Relaxed surfaces of Y2BiO (P4/nmm)

Miller indices refer to the conventional cell with roughly a = 4.5 Å, c = 8.9 Å. A slab's termination, or an adsorbate's site, needn't be the most stable one. Unless it was free, the lattice is the bulk crystal's, which may come from another functional.

A (001) slab (4 Bi, 4 O and 8 Y atoms), relaxed in r2SCAN:
16
Lattice="4.4922 0 0 0 4.4922 0 0 0 30.158" pbc="T T F"
Y 1.123 1.123 7.813
Bi 3.369 3.369 7.807
O 1.123 1.123 9.979
Y 3.369 1.123 10.698
Y 1.123 3.369 10.698
O 3.369 3.369 11.294
Bi 1.123 1.123 13.31
Y 3.369 3.369 13.68
Y 1.123 1.123 16.478
Bi 3.369 3.369 16.848
O 1.123 1.123 18.864
Y 3.369 1.123 19.46
Y 1.123 3.369 19.46
O 3.369 3.369 20.179
Y 3.369 3.369 22.345
Bi 1.123 1.123 22.351

A (110) slab (8 Bi, 8 O and 16 Y atoms), relaxed in r2SCAN:
32
Lattice="6.3529 0 0 0 8.8553 0 0 0 28.0057" pbc="T T F"
Y 1.588 0 7.965
Bi 6.309 2.649 8.947
Bi 3.22 6.206 8.947
O 2.986 0.83 9.344
O 0.19 8.025 9.344
Y 3.141 3.085 9.569
Y 0.035 5.77 9.569
Y 4.765 0 10.46
Y 1.588 0 11.012
O 6.267 0.647 12.304
Y 6.276 2.987 12.275
Y 3.253 5.868 12.275
O 3.262 8.208 12.304
Bi 3.096 2.66 12.574
Bi 0.08 6.195 12.574
Y 4.765 0 13.868
Y 1.588 0 14.138
Bi 6.273 2.66 15.432
Bi 3.257 6.195 15.432
O 3.091 0.647 15.702
Y 3.1 2.987 15.731
Y 0.077 5.868 15.731
O 0.086 8.208 15.702
Y 4.765 0 16.993
Y 1.588 0 17.545
Y 6.318 3.085 18.437
Y 3.212 5.77 18.437
O 6.163 0.83 18.661
O 3.366 8.025 18.661
Bi 3.133 2.649 19.059
Bi 0.044 6.206 19.059
Y 4.765 0 20.041

A (111) slab (8 Bi, 8 O and 16 Y atoms), relaxed in r2SCAN:
32
Lattice="6.3529 0 0 3.1764 9.4078 0 0 0 26.8215" pbc="T T F"
O 6.353 0.099 7.998
Bi 3.176 1.893 8.258
Y 6.353 2.164 8.646
Y 4.756 8.435 8.93
Y 7.95 8.435 8.93
Bi 6.353 5.428 9.12
Y 3.176 4.918 9.561
O 3.176 7.189 10.165
O 6.353 8.431 10.662
Y 3.176 1.218 11.425
Bi 6.353 0.896 11.464
Y 4.764 7.278 11.918
Y 7.942 7.278 11.918
Y 6.353 3.983 12.289
Bi 3.176 4.217 12.532
O 6.353 6.133 13.164
O 3.176 7.32 13.657
Bi 6.353 9.236 14.29
Y 6.353 0.062 14.532
Y 4.766 6.175 14.903
Y 7.94 6.175 14.903
Y 3.176 2.827 15.396
Bi 6.353 3.149 15.358
O 3.176 5.022 16.16
O 6.353 6.265 16.657
Y 6.353 8.535 17.26
Bi 3.176 8.025 17.702
Y 4.773 5.018 17.891
Y 7.933 5.018 17.891
Y 6.353 1.881 18.175
Bi 3.176 2.153 18.563
O 6.353 3.946 18.823
